Relaxed structures: I4/mmm VNi3(101) on P4/nmm NaMgAs(101)

8 cells of VNi3(101) on 3 of NaMgAs(101), with [15-1] along [1-1-1]; the film is strained by +0.6% and −1.8% in the plane and +0.9% along its normal. The learned potential PET-MAD placed the film on the substrate, for up to three pairs of terminations. DFT then relaxed up to 6 Å on each side of the interface, with the rest of the substrate held and the rest of the film rigid, and the same atoms of each slab alone.

The interface (30 As, 30 Mg, 30 Na, 96 Ni and 32 V atoms), relaxed in r2SCAN+rVV10:
218
Lattice="4.3654 8.321 0 -8.7307 8.321 0 0 0 43.2" pbc="T T F"
Na -4.365 4.242 6.651
Na 0 4.242 6.651
Na -4.365 12.563 6.651
Mg -4.363 7.5 6.884
Mg 0.002 7.5 6.884
Mg -4.363 15.821 6.884
As -2.179 6.188 7.436
As 2.187 6.188 7.436
As -2.179 14.509 7.436
As 0.002 1.614 7.869
As -4.363 9.935 7.869
As 0.002 9.935 7.869
Mg -6.547 8.662 8.617
Mg -2.182 8.662 8.617
Mg 2.184 8.662 8.617
Na -2.182 3.693 9.191
Na -6.548 12.014 9.191
Na -2.182 12.014 9.191
Na -4.362 6.463 10.06
Na 0.004 6.462 10.06
Na -4.362 14.783 10.06
Mg 0.001 1.432 10.508
Mg -4.364 9.753 10.508
Mg 0.001 9.753 10.508
As -6.546 8.456 11.321
As -2.181 8.456 11.321
As 2.185 8.456 11.321
As 0 3.909 11.539
As -4.365 12.23 11.539
As 0 12.23 11.539
Mg -2.183 2.596 12.348
Mg -6.548 10.916 12.348
Mg -2.183 10.916 12.348
Na -2.183 5.944 12.849
Na 2.183 5.944 12.849
Na -2.183 14.264 12.849
Na 0 0.393 13.706
Na -4.365 8.714 13.706
Na 0 8.714 13.706
Mg 0 3.741 14.207
Mg -4.365 12.062 14.207
Mg 0 12.062 14.207
As -2.183 2.427 15.016
As -6.548 10.748 15.016
As -2.183 10.748 15.016
As -4.365 6.199 15.255
As 0 6.199 15.255
As -4.365 14.52 15.255
Mg -2.183 4.886 16.065
Mg 2.183 4.886 16.065
Mg -2.183 13.207 16.065
Na -6.548 8.234 16.565
Na -2.183 8.234 16.565
Na 2.183 8.234 16.565
Na 0 2.683 17.422
Na -4.365 11.004 17.422
Na 0 11.004 17.422
Mg -4.365 6.031 17.923
Mg 0 6.031 17.923
Mg -4.365 14.352 17.923
As 2.217 4.698 18.75
As 0.018 8.504 18.735
As -2.185 13.015 18.727
As -2.196 4.746 18.851
As -0.048 0.166 19.035
As -4.352 8.458 19.015
Mg -6.571 7.197 19.747
Mg 2.013 7.172 19.942
Mg -2.003 7.37 19.861
Na -2.14 10.36 20.044
Na 0.025 3.6 20.165
Na -6.188 10.348 20.214
Na 1.696 10.194 20.39
Na -4.409 4.772 20.831
Na -4.101 13.191 21.555
Mg 4.316 8.252 21.766
Mg -4.114 8.003 21.852
As -6.422 6.87 22.313
Na -1.266 5.328 22.394
As 0.71 2.346 22.49
Mg 1.217 7.895 23.005
Mg -1.609 8.855 22.97
Na 1.645 4.821 23.135
As 0.33 10.789 23.148
Na -1.199 12.977 23.47
Mg -6.323 9.024 23.713
Mg -1.468 2.369 23.782
As -3.801 11.102 23.824
As -2.829 6.786 24.137
As -5.037 15.176 24.065
Ni -3.018 4.437 24.847
Ni -6.986 6.68 24.814
Ni -3.984 8.886 24.821
Ni 0.875 2.477 24.908
Ni -0.365 6.707 24.873
Ni -1.523 10.719 24.877
Ni -5.147 12.907 24.961
Ni 2.39 8.626 25.113
V -0.661 4.417 25.716
V 1.856 6.404 25.738
V -4.668 6.498 25.737
V 0.837 10.532 25.65
V -1.764 8.511 25.834
V -8.418 8.604 25.759
V -5.561 10.705 25.763
V -2.922 12.699 25.79
Ni -1.123 2.113 26.443
Ni -6.021 8.396 26.351
Ni -0.599 12.508 26.392
Ni 1.643 4.183 26.46
Ni -2.234 6.199 26.493
Ni 0.498 8.306 26.512
Ni -4.412 14.601 26.529
Ni -3.263 10.426 26.553
Ni -2.622 3.925 27.205
Ni -3.711 8.122 27.235
Ni -7.485 10.225 27.242
Ni -2.076 14.396 27.221
Ni 0.096 6.025 27.294
Ni -0.929 10.227 27.26
Ni -4.766 12.308 27.328
Ni 2.872 8.121 27.368
Ni -0.248 3.74 28.046
Ni -4.084 5.814 28.027
Ni -7.856 7.934 28.049
Ni 1.405 9.979 28.049
Ni 2.475 5.827 28.079
Ni -1.352 7.893 28.083
Ni -5.154 9.988 28.059
Ni -2.398 12.09 28.078
V -5.523 7.699 28.844
V -0.607 1.456 28.856
V -1.739 5.581 28.857
V 1.017 7.685 28.884
V -2.797 9.769 28.871
V -6.63 11.854 28.872
V -0.05 11.856 28.854
V -3.881 13.952 28.873
Ni -2.088 3.316 29.615
Ni 0.628 5.394 29.631
Ni -3.193 7.473 29.622
Ni 3.385 7.476 29.646
Ni -6.994 9.567 29.624
Ni -0.448 9.562 29.623
Ni -4.264 11.641 29.639
Ni -1.537 13.736 29.622
Ni 0.273 3.095 30.423
Ni -3.546 5.176 30.423
Ni -7.366 7.256 30.423
Ni -0.818 7.256 30.423
Ni -4.638 9.336 30.423
Ni 1.91 9.336 30.423
Ni -1.909 11.416 30.423
Ni -5.729 13.497 30.423
Ni -0.099 0.793 31.214
Ni -1.19 4.954 31.214
Ni -5.01 7.034 31.214
Ni 1.538 7.034 31.214
Ni -2.281 9.114 31.214
Ni -6.101 11.194 31.214
Ni 0.447 11.194 31.214
Ni -3.373 13.274 31.214
V -1.565 2.655 31.986
V 1.164 4.735 31.986
V -2.656 6.816 31.986
V -6.476 8.896 31.986
V 0.072 8.896 31.986
V -3.747 10.976 31.986
V -1.019 13.056 31.986
V -4.839 15.137 31.986
Ni 0.793 2.434 32.775
Ni -3.026 4.514 32.775
Ni -6.846 6.595 32.775
Ni -0.298 6.595 32.775
Ni -4.118 8.675 32.775
Ni 2.43 8.675 32.775
Ni -1.389 10.755 32.775
Ni -5.209 12.835 32.775
Ni -0.676 4.3 33.537
Ni -4.496 6.38 33.537
Ni 2.052 6.38 33.537
Ni -8.316 8.461 33.537
Ni -1.768 8.461 33.537
Ni -5.587 10.541 33.537
Ni 0.961 10.541 33.537
Ni -2.859 12.621 33.537
Ni -1.052 2.003 34.304
Ni 1.676 4.083 34.304
Ni -2.143 6.164 34.304
Ni -5.963 8.244 34.304
Ni 0.585 8.244 34.304
Ni -3.235 10.324 34.304
Ni -0.506 12.405 34.304
Ni -4.326 14.485 34.304
V -2.508 3.858 35.19
V 0.22 5.938 35.19
V -3.6 8.018 35.19
V 2.948 8.018 35.19
V -7.419 10.098 35.19
V -0.871 10.098 35.19
V -4.691 12.179 35.19
V -1.963 14.259 35.19
Ni -0.172 3.666 35.827
Ni -3.992 5.746 35.827
Ni 2.556 5.746 35.827
Ni -7.812 7.827 35.827
Ni -1.264 7.827 35.827
Ni -5.083 9.907 35.827
Ni 1.465 9.907 35.827
Ni -2.355 11.987 35.827
Ni -0.558 1.365 36.61
Ni -1.649 5.525 36.61
Ni -5.469 7.605 36.61
Ni 1.079 7.605 36.61
Ni -2.741 9.686 36.61
Ni -6.561 11.766 36.61
Ni -0.012 11.766 36.61
Ni -3.832 13.846 36.61

The strained slab of I4/mmm VNi3(101) alone (96 Ni and 32 V atoms), relaxed in r2SCAN+rVV10:
128
Lattice="4.3654 8.321 0 -8.7307 8.321 0 0 0 25.6" pbc="T T F"
Ni 0.77 2.474 6.983
Ni -3.049 4.554 6.983
Ni -6.869 6.635 6.983
Ni -0.321 6.635 6.983
Ni -4.141 8.715 6.983
Ni 2.406 8.715 6.983
Ni -1.412 10.795 6.983
Ni -5.232 12.875 6.983
V -0.725 4.374 7.739
V -4.545 6.454 7.739
V 2.003 6.454 7.739
V -8.364 8.534 7.739
V -1.816 8.535 7.739
V -5.636 10.615 7.739
V 0.912 10.615 7.739
V -2.908 12.695 7.739
Ni -1.125 2.108 8.43
Ni 1.603 4.189 8.431
Ni -2.217 6.269 8.43
Ni -6.036 8.349 8.431
Ni 0.512 8.349 8.431
Ni -3.308 10.429 8.431
Ni -0.579 12.51 8.431
Ni -4.399 14.59 8.431
Ni -2.575 3.954 9.256
Ni 0.153 6.034 9.256
Ni -3.667 8.115 9.256
Ni 2.881 8.115 9.256
Ni -7.487 10.195 9.256
Ni -0.939 10.195 9.256
Ni -4.758 12.275 9.256
Ni -2.03 14.356 9.256
Ni -0.222 3.733 10.046
Ni -4.042 5.813 10.046
Ni 2.506 5.813 10.045
Ni -7.862 7.893 10.045
Ni -1.314 7.893 10.046
Ni -5.133 9.973 10.046
Ni 1.415 9.973 10.045
Ni -2.405 12.054 10.045
V -0.602 1.443 10.845
V -1.693 5.604 10.845
V -5.513 7.684 10.845
V 1.035 7.684 10.845
V -2.784 9.764 10.845
V -6.604 11.844 10.845
V -0.056 11.844 10.845
V -3.876 13.925 10.845
Ni -2.069 3.31 11.615
Ni 0.659 5.39 11.615
Ni -3.161 7.471 11.615
Ni 3.387 7.471 11.615
Ni -6.98 9.551 11.615
Ni -0.432 9.551 11.615
Ni -4.252 11.631 11.615
Ni -1.524 13.711 11.615
Ni 0.29 3.086 12.407
Ni -3.53 5.166 12.407
Ni -7.35 7.246 12.407
Ni -0.801 7.246 12.407
Ni -4.621 9.327 12.407
Ni 1.927 9.327 12.407
Ni -1.893 11.407 12.407
Ni -5.713 13.487 12.407
Ni -0.082 0.783 13.198
Ni -1.174 4.944 13.198
Ni -4.994 7.024 13.198
Ni 1.555 7.024 13.198
Ni -2.265 9.104 13.198
Ni -6.085 11.185 13.198
Ni 0.463 11.185 13.198
Ni -3.357 13.265 13.198
V -1.548 2.646 13.971
V 1.18 4.726 13.971
V -2.64 6.806 13.971
V -6.459 8.886 13.971
V 0.089 8.886 13.971
V -3.731 10.967 13.971
V -1.003 13.047 13.971
V -4.822 15.127 13.971
Ni 0.81 2.425 14.76
Ni -3.01 4.505 14.76
Ni -6.83 6.585 14.76
Ni -0.282 6.585 14.76
Ni -4.101 8.665 14.76
Ni 2.447 8.665 14.76
Ni -1.373 10.746 14.76
Ni -5.193 12.826 14.76
Ni -0.66 4.291 15.521
Ni -4.479 6.371 15.521
Ni 2.069 6.371 15.521
Ni -8.299 8.451 15.521
Ni -1.751 8.451 15.521
Ni -5.571 10.531 15.521
Ni 0.977 10.531 15.521
Ni -2.843 12.612 15.521
Ni -1.036 1.994 16.288
Ni 1.693 4.074 16.288
Ni -2.127 6.154 16.288
Ni -5.947 8.234 16.288
Ni 0.601 8.234 16.288
Ni -3.218 10.315 16.288
Ni -0.49 12.395 16.288
Ni -4.31 14.475 16.288
V -2.492 3.848 17.175
V 0.236 5.928 17.175
V -3.583 8.008 17.175
V 2.965 8.008 17.175
V -7.403 10.089 17.175
V -0.855 10.089 17.175
V -4.675 12.169 17.175
V -1.946 14.249 17.175
Ni -0.156 3.656 17.811
Ni -3.976 5.737 17.811
Ni 2.572 5.737 17.811
Ni -7.795 7.817 17.811
Ni -1.247 7.817 17.811
Ni -5.067 9.897 17.811
Ni 1.481 9.897 17.811
Ni -2.339 11.977 17.811
Ni -0.542 1.355 18.594
Ni -1.633 5.515 18.594
Ni -5.453 7.596 18.594
Ni 1.095 7.596 18.594
Ni -2.724 9.676 18.594
Ni -6.544 11.756 18.594
Ni 0.004 11.756 18.594
Ni -3.816 13.836 18.594

The interface (30 As, 30 Mg, 30 Na, 96 Ni and 32 V atoms), relaxed in r2SCAN+rVV10:
218
Lattice="4.3654 8.321 0 -8.7307 8.321 0 0 0 43.2" pbc="T T F"
Na -4.365 4.242 6.625
Na 0 4.242 6.625
Na -4.365 12.563 6.625
Mg -4.363 7.5 6.857
Mg 0.002 7.5 6.857
Mg -4.363 15.821 6.857
As -2.179 6.188 7.41
As 2.187 6.188 7.41
As -2.179 14.509 7.41
As 0.002 1.614 7.843
As -4.363 9.935 7.843
As 0.002 9.935 7.843
Mg -6.547 8.662 8.591
Mg -2.182 8.662 8.591
Mg 2.184 8.662 8.591
Na -2.182 3.693 9.164
Na -6.548 12.014 9.164
Na -2.182 12.014 9.164
Na -4.362 6.463 10.034
Na 0.004 6.462 10.034
Na -4.362 14.783 10.034
Mg 0.001 1.432 10.482
Mg -4.364 9.753 10.482
Mg 0.001 9.753 10.482
As -6.546 8.456 11.295
As -2.181 8.456 11.295
As 2.185 8.456 11.295
As 0 3.909 11.513
As -4.365 12.23 11.513
As 0 12.23 11.513
Mg -2.183 2.596 12.322
Mg -6.548 10.916 12.322
Mg -2.183 10.916 12.322
Na -2.183 5.944 12.823
Na 2.183 5.944 12.823
Na -2.183 14.264 12.823
Na 0 0.393 13.68
Na -4.365 8.714 13.68
Na 0 8.714 13.68
Mg 0 3.741 14.18
Mg -4.365 12.062 14.18
Mg 0 12.062 14.18
As -2.183 2.427 14.99
As -6.548 10.748 14.99
As -2.183 10.748 14.99
As -4.365 6.199 15.229
As 0 6.199 15.229
As -4.365 14.52 15.229
Mg -2.183 4.886 16.039
Mg 2.183 4.886 16.039
Mg -2.183 13.207 16.039
Na -6.548 8.234 16.539
Na -2.183 8.234 16.539
Na 2.183 8.234 16.539
Na 0 2.683 17.396
Na -4.365 11.004 17.396
Na 0 11.004 17.396
Mg -4.365 6.031 17.897
Mg 0 6.031 17.897
Mg -4.365 14.352 17.897
As -2.189 4.741 18.736
As 2.174 4.721 18.67
As -2.177 13.004 18.747
As 0.001 0.148 18.861
As 0.01 8.497 18.91
As -4.363 8.457 19.047
Mg -6.536 7.166 19.773
Mg -2.113 7.202 19.825
Mg 2.114 7.22 19.78
Na -6.586 10.462 20.101
Na 2.116 10.454 20.141
Na -2.177 10.281 20.204
Na -4.452 13.052 20.698
Na 0.068 5.146 20.902
Mg -8.677 8.299 21.436
Na -4.96 4.863 21.535
Mg -4.357 8.298 21.823
As -0.162 2.643 22.26
As 2.565 6.731 22.404
As -6.574 7.124 22.536
As -1.93 7.409 22.49
As -4.487 10.821 22.59
Na 1.972 4.097 23.238
Na -2.044 4.722 23.235
Mg -6.845 9.586 23.356
Na -3.915 13.539 23.487
Mg 0.545 7.66 23.645
Mg 3.207 9.228 23.792
Mg -2.529 9.643 23.774
As -0.196 11.645 24.143
Ni -0.333 3.431 24.858
Ni 2.422 5.979 24.896
Ni -1.635 7.569 24.877
Ni -7.938 7.705 24.85
Ni -4.982 10.163 24.873
Ni -4.241 5.686 24.965
Ni 1.189 9.879 25.02
Ni -2.493 11.906 25.041
Ni 0.014 5.895 25.723
Ni -2.754 3.823 25.765
Ni -3.866 8.056 25.755
Ni -1.064 10.036 25.796
Ni -7.567 10.059 25.758
Ni -4.908 12.313 25.804
Ni -2.203 14.266 25.801
Ni 2.69 8.095 25.861
V -6.115 8.239 26.328
V 1.499 4.068 26.377
V -2.357 6.097 26.43
V -1.232 1.977 26.476
V 0.365 8.158 26.452
V -3.397 10.304 26.54
V -4.522 14.477 26.478
V -0.719 12.412 26.555
Ni -0.852 4.229 27.212
Ni -4.672 6.344 27.308
Ni 1.867 6.325 27.284
Ni -8.473 8.418 27.259
Ni -1.955 8.385 27.266
Ni -5.731 10.507 27.253
Ni 0.777 10.485 27.372
Ni -3.037 12.596 27.351
Ni 0.632 2.406 28.064
Ni -3.189 4.468 28.104
Ni -0.497 6.52 28.076
Ni -4.308 8.625 28.09
Ni 2.245 8.633 28.14
Ni -1.567 10.696 28.115
Ni -5.399 12.788 28.105
Ni -2.642 14.893 28.087
Ni 0.973 4.683 28.842
Ni -6.649 8.867 28.835
Ni -1.72 2.624 28.863
Ni -2.838 6.772 28.862
Ni -0.125 8.826 28.864
Ni -3.932 10.937 28.879
Ni -1.191 13.02 28.888
Ni -5.015 15.103 28.857
V -0.263 0.752 29.624
V -1.358 4.908 29.635
V -5.189 6.999 29.645
V 1.353 6.977 29.631
V -2.47 9.056 29.637
V -6.283 11.147 29.636
V -3.555 13.244 29.646
V 0.28 11.141 29.657
Ni 0.102 3.04 30.44
Ni -3.718 5.12 30.44
Ni -7.537 7.2 30.44
Ni -0.989 7.2 30.44
Ni -4.809 9.28 30.44
Ni 1.739 9.28 30.44
Ni -2.081 11.361 30.44
Ni -5.9 13.441 30.44
Ni -2.253 3.259 31.232
Ni 0.475 5.339 31.232
Ni -3.345 7.42 31.232
Ni 3.203 7.42 31.232
Ni -7.164 9.5 31.232
Ni -0.616 9.5 31.232
Ni -4.436 11.58 31.232
Ni -1.708 13.66 31.232
Ni -0.792 1.405 32.008
Ni -1.883 5.565 32.008
Ni -5.703 7.646 32.008
Ni 0.845 7.646 32.008
Ni -2.974 9.726 32.008
Ni -6.794 11.806 32.008
Ni -0.246 11.806 32.008
Ni -4.066 13.886 32.008
V -0.42 3.705 32.773
V -4.24 5.786 32.773
V 2.309 5.786 32.773
V -8.059 7.866 32.773
V -1.511 7.866 32.773
V -5.331 9.946 32.773
V 1.217 9.946 32.773
V -2.603 12.027 32.773
Ni -2.772 3.917 33.576
Ni -0.043 5.998 33.576
Ni -3.863 8.078 33.576
Ni 2.685 8.078 33.576
Ni -7.683 10.158 33.576
Ni -1.135 10.158 33.576
Ni -4.954 12.238 33.576
Ni -2.226 14.319 33.576
Ni -1.295 2.045 34.364
Ni 1.434 4.125 34.364
Ni -2.386 6.205 34.364
Ni -6.206 8.285 34.364
Ni 0.342 8.285 34.364
Ni -3.477 10.366 34.364
Ni -0.749 12.446 34.364
Ni -4.569 14.526 34.364
Ni -0.933 4.36 35.175
Ni -4.752 6.44 35.175
Ni 1.796 6.44 35.175
Ni -8.572 8.521 35.175
Ni -2.024 8.521 35.175
Ni -5.844 10.601 35.175
Ni 0.704 10.601 35.175
Ni -3.115 12.681 35.175
V 0.545 2.48 35.893
V -3.274 4.561 35.893
V -0.546 6.641 35.893
V -4.366 8.721 35.893
V 2.182 8.721 35.893
V -1.637 10.802 35.893
V -5.457 12.882 35.893
V -2.729 14.962 35.893
Ni -1.767 2.647 36.63
Ni 0.961 4.727 36.63
Ni -2.859 6.808 36.63
Ni -6.678 8.888 36.63
Ni -0.13 8.888 36.63
Ni -3.95 10.968 36.63
Ni -1.221 13.048 36.63
Ni -5.041 15.129 36.63

The strained slab of I4/mmm VNi3(101) alone (96 Ni and 32 V atoms), relaxed in r2SCAN+rVV10:
128
Lattice="4.3654 8.321 0 -8.7307 8.321 0 0 0 25.6" pbc="T T F"
Ni -0.381 3.645 6.968
Ni -4.2 5.726 6.968
Ni 2.347 5.725 6.968
Ni -8.02 7.805 6.968
Ni -1.473 7.804 6.968
Ni -5.293 9.886 6.968
Ni 1.256 9.886 6.968
Ni -2.564 11.966 6.968
Ni -2.739 3.879 7.754
Ni -0.011 5.959 7.754
Ni -3.831 8.04 7.754
Ni 2.717 8.04 7.754
Ni -7.651 10.12 7.754
Ni -1.103 10.119 7.754
Ni -4.922 12.2 7.754
Ni -2.194 14.28 7.754
V -1.248 1.982 8.399
V 1.481 4.062 8.399
V -2.339 6.142 8.399
V -6.158 8.223 8.399
V 0.39 8.223 8.398
V -3.43 10.303 8.399
V -0.702 12.383 8.398
V -4.521 14.463 8.398
Ni -0.872 4.279 9.284
Ni -4.692 6.359 9.284
Ni 1.857 6.36 9.284
Ni -8.511 8.44 9.283
Ni -1.963 8.44 9.284
Ni -5.783 10.52 9.284
Ni 0.765 10.52 9.283
Ni -3.055 12.6 9.284
Ni 0.6 2.409 10.063
Ni -3.22 4.489 10.063
Ni -0.491 6.569 10.063
Ni -4.311 8.649 10.063
Ni 2.237 8.65 10.062
Ni -1.582 10.73 10.062
Ni -5.402 12.81 10.063
Ni -2.674 14.89 10.062
Ni -1.753 2.627 10.832
Ni 0.976 4.707 10.832
Ni -2.844 6.787 10.832
Ni -6.664 8.868 10.832
Ni -0.116 8.868 10.832
Ni -3.936 10.948 10.832
Ni -1.207 13.028 10.832
Ni -5.027 15.109 10.832
V -0.287 0.765 11.604
V -1.378 4.925 11.604
V -5.198 7.005 11.604
V 1.35 7.005 11.604
V -2.469 9.086 11.604
V -6.289 11.166 11.604
V 0.259 11.166 11.604
V -3.561 13.246 11.604
Ni 0.087 3.061 12.407
Ni -3.733 5.141 12.407
Ni -7.553 7.221 12.407
Ni -1.005 7.221 12.407
Ni -4.824 9.301 12.407
Ni 1.724 9.301 12.407
Ni -2.096 11.382 12.407
Ni -5.916 13.462 12.407
Ni -2.269 3.28 13.198
Ni 0.46 5.36 13.198
Ni -3.36 7.441 13.198
Ni 3.188 7.441 13.198
Ni -7.18 9.521 13.198
Ni -0.632 9.521 13.198
Ni -4.451 11.601 13.198
Ni -1.723 13.681 13.198
Ni -0.807 1.426 13.974
Ni -1.898 5.586 13.974
Ni -5.718 7.667 13.974
Ni 0.83 7.667 13.974
Ni -2.99 9.747 13.974
Ni -6.809 11.827 13.974
Ni -0.261 11.827 13.974
Ni -4.081 13.907 13.974
V -0.435 3.726 14.739
V -4.255 5.807 14.739
V 2.293 5.807 14.739
V -8.075 7.887 14.739
V -1.527 7.887 14.739
V -5.346 9.967 14.739
V 1.202 9.967 14.739
V -2.618 12.047 14.739
Ni -2.787 3.938 15.543
Ni -0.059 6.019 15.543
Ni -3.878 8.099 15.543
Ni 2.67 8.099 15.543
Ni -7.698 10.179 15.543
Ni -1.15 10.179 15.543
Ni -4.97 12.259 15.543
Ni -2.241 14.34 15.543
Ni -1.31 2.066 16.33
Ni 1.418 4.146 16.33
Ni -2.401 6.226 16.33
Ni -6.221 8.306 16.33
Ni 0.327 8.306 16.33
Ni -3.493 10.387 16.33
Ni -0.764 12.467 16.33
Ni -4.584 14.547 16.33
Ni -0.948 4.381 17.142
Ni -4.768 6.461 17.142
Ni 1.781 6.461 17.142
Ni -8.587 8.542 17.142
Ni -2.039 8.542 17.142
Ni -5.859 10.622 17.142
Ni 0.689 10.622 17.142
Ni -3.131 12.702 17.142
V 0.53 2.501 17.859
V -3.29 4.582 17.859
V -0.561 6.662 17.859
V -4.381 8.742 17.859
V 2.167 8.742 17.859
V -1.653 10.822 17.859
V -5.472 12.903 17.859
V -2.744 14.983 17.859
Ni -1.783 2.668 18.597
Ni 0.946 4.748 18.597
Ni -2.874 6.829 18.597
Ni -6.694 8.909 18.597
Ni -0.145 8.909 18.597
Ni -3.965 10.989 18.597
Ni -1.237 13.069 18.597
Ni -5.056 15.15 18.597

The interface (30 As, 30 Mg, 30 Na, 96 Ni and 32 V atoms), relaxed in r2SCAN+rVV10:
218
Lattice="4.3654 8.321 0 -8.7307 8.321 0 0 0 43.2" pbc="T T F"
Na -4.365 4.242 6.68
Na 0 4.242 6.68
Na -4.365 12.563 6.68
Mg -4.363 7.5 6.913
Mg 0.002 7.5 6.913
Mg -4.363 15.821 6.913
As -2.179 6.188 7.465
As 2.187 6.188 7.465
As -2.179 14.509 7.465
As 0.002 1.614 7.898
As -4.363 9.935 7.898
As 0.002 9.935 7.898
Mg -6.547 8.662 8.646
Mg -2.182 8.662 8.646
Mg 2.184 8.662 8.646
Na -2.182 3.693 9.22
Na -6.548 12.014 9.22
Na -2.182 12.014 9.22
Na -4.362 6.463 10.089
Na 0.004 6.462 10.089
Na -4.362 14.783 10.089
Mg 0.001 1.432 10.537
Mg -4.364 9.753 10.537
Mg 0.001 9.753 10.537
As -6.546 8.456 11.35
As -2.181 8.456 11.35
As 2.185 8.456 11.35
As 0 3.909 11.568
As -4.365 12.23 11.568
As 0 12.23 11.568
Mg -2.183 2.596 12.377
Mg -6.548 10.916 12.377
Mg -2.183 10.916 12.377
Na -2.183 5.944 12.878
Na 2.183 5.944 12.878
Na -2.183 14.264 12.878
Na 0 0.393 13.735
Na -4.365 8.714 13.735
Na 0 8.714 13.735
Mg 0 3.741 14.236
Mg -4.365 12.062 14.236
Mg 0 12.062 14.236
As -2.183 2.427 15.045
As -6.548 10.748 15.045
As -2.183 10.748 15.045
As -4.365 6.199 15.284
As 0 6.199 15.284
As -4.365 14.52 15.284
Mg -2.183 4.886 16.094
Mg 2.183 4.886 16.094
Mg -2.183 13.207 16.094
Na -6.548 8.234 16.595
Na -2.183 8.234 16.595
Na 2.183 8.234 16.595
Na 0 2.683 17.451
Na -4.365 11.004 17.451
Na 0 11.004 17.451
Mg -4.365 6.031 17.952
Mg 0 6.031 17.952
Mg -4.365 14.352 17.952
As -2.18 13.042 18.724
As -2.191 4.709 18.751
As 2.193 4.67 18.83
As -4.342 8.434 18.935
As -0.029 0.154 19.112
As 0.015 8.408 19.078
Mg 2.219 7.138 19.854
Mg -6.499 7.246 19.864
Mg -2.247 7.179 19.944
Na -2.283 10.348 20.149
Na 2.064 10.473 20.23
Na -6.403 10.282 20.338
Na -4.181 13.003 20.735
Na -0.149 4.789 20.878
Na -4.495 5.052 20.946
Mg 0.173 8.284 21.739
Mg 4.249 8.423 21.9
As -0.327 10.979 22.251
As -6.741 7.005 22.485
As -4.265 10.372 22.542
As 0.116 2.575 22.729
As -1.823 6.688 22.654
Na 2.334 4.459 22.806
Mg -4.303 7.713 23.002
Na -2.23 3.893 23.129
Na -2.777 12.639 23.239
As 2.232 7.382 23.296
Mg -1.966 9.304 23.357
Mg -6.502 9.754 23.762
Mg 0.783 9.745 24.198
V -0.966 1.228 24.758
V 0.013 7.174 24.833
V -6.445 7.242 25.01
V 0.756 3.455 25.117
V -2.737 5.923 25.072
V -4.003 10.051 25.07
V -0.911 11.724 25.094
V -5.037 14.061 25.158
Ni -4.224 7.62 25.641
Ni -3.099 3.504 25.727
Ni 2.269 7.569 25.742
Ni -5.506 11.738 25.653
Ni -0.563 5.24 25.81
Ni -1.526 9.592 25.755
Ni -2.694 13.624 25.811
Ni -7.885 9.444 25.883
Ni 1.808 5.243 26.419
Ni -4.665 5.263 26.397
Ni -5.669 9.347 26.506
Ni -2.96 11.412 26.516
Ni -4.051 15.574 26.514
Ni -0.908 2.951 26.564
Ni -1.856 7.329 26.552
Ni 0.871 9.409 26.601
Ni 0.437 7.047 27.305
Ni -3.344 9.135 27.342
Ni -4.509 13.251 27.337
Ni -2.304 4.99 27.385
Ni -6.071 7.053 27.353
Ni 3.237 9.067 27.356
Ni -7.184 11.208 27.358
Ni -0.615 11.255 27.353
V 0.064 4.719 28.133
V -3.724 6.835 28.094
V 2.783 6.805 28.098
V -0.961 8.947 28.141
V -4.827 10.969 28.098
V -2.674 2.663 28.17
V -7.541 8.912 28.219
V -2.107 13.089 28.175
Ni -0.296 2.442 28.931
Ni -4.126 4.559 28.921
Ni -1.374 6.623 28.919
Ni -5.186 8.695 28.917
Ni 1.357 8.675 28.925
Ni -2.474 10.783 28.916
Ni -6.312 12.856 28.909
Ni -3.579 14.92 28.913
Ni -1.755 4.317 29.713
Ni -5.576 6.402 29.705
Ni 0.967 6.392 29.691
Ni -2.842 8.469 29.698
Ni 3.695 8.459 29.701
Ni -6.652 10.559 29.707
Ni -0.119 10.556 29.709
Ni -3.949 12.622 29.697
Ni 0.6 4.092 30.5
Ni -3.22 6.172 30.5
Ni -7.04 8.252 30.5
Ni -0.492 8.252 30.5
Ni -4.311 10.333 30.5
Ni 2.237 10.333 30.5
Ni -1.583 12.413 30.5
Ni -5.403 14.493 30.5
V 0.224 1.797 31.287
V -3.596 3.877 31.287
V -0.868 5.957 31.287
V -4.687 8.037 31.287
V 1.861 8.037 31.287
V -1.959 10.118 31.287
V -5.779 12.198 31.287
V -3.05 14.278 31.287
Ni -1.24 3.657 32.048
Ni -5.059 5.737 32.048
Ni 1.489 5.737 32.048
Ni -2.331 7.818 32.048
Ni -6.151 9.898 32.048
Ni 0.397 9.898 32.048
Ni -3.422 11.978 32.048
Ni -4.514 16.139 32.048
Ni 1.12 3.435 32.838
Ni -2.7 5.515 32.838
Ni -6.519 7.595 32.838
Ni 0.029 7.595 32.838
Ni -3.791 9.675 32.838
Ni 2.757 9.675 32.838
Ni -1.062 11.756 32.838
Ni -4.882 13.836 32.838
Ni -3.075 3.215 33.595
Ni -0.347 5.295 33.595
Ni -4.167 7.375 33.595
Ni 2.381 7.375 33.595
Ni -7.987 9.456 33.595
Ni -1.438 9.456 33.595
Ni -5.258 11.536 33.595
Ni -2.53 13.616 33.595
V -0.727 3.007 34.462
V -4.546 5.087 34.462
V 2.002 5.087 34.462
V -1.818 7.168 34.462
V -5.638 9.248 34.462
V 0.91 9.248 34.462
V -2.909 11.328 34.462
V -4.001 15.489 34.462
Ni -2.176 4.847 35.16
Ni -5.996 6.927 35.16
Ni 0.552 6.927 35.16
Ni -3.268 9.007 35.16
Ni 3.28 9.007 35.16
Ni -7.087 11.087 35.16
Ni -0.539 11.087 35.16
Ni -4.359 13.168 35.16
Ni -2.555 2.563 35.967
Ni 0.173 4.643 35.967
Ni -3.647 6.723 35.967
Ni 2.901 6.723 35.967
Ni -7.466 8.804 35.967
Ni -0.918 8.804 35.967
Ni -4.738 10.884 35.967
Ni -2.01 12.964 35.967
Ni -0.209 2.347 36.589
Ni -4.028 4.427 36.589
Ni -1.3 6.507 36.589
Ni -5.12 8.587 36.589
Ni 1.428 8.587 36.589
Ni -2.391 10.668 36.589
Ni -6.211 12.748 36.589
Ni -3.483 14.828 36.589
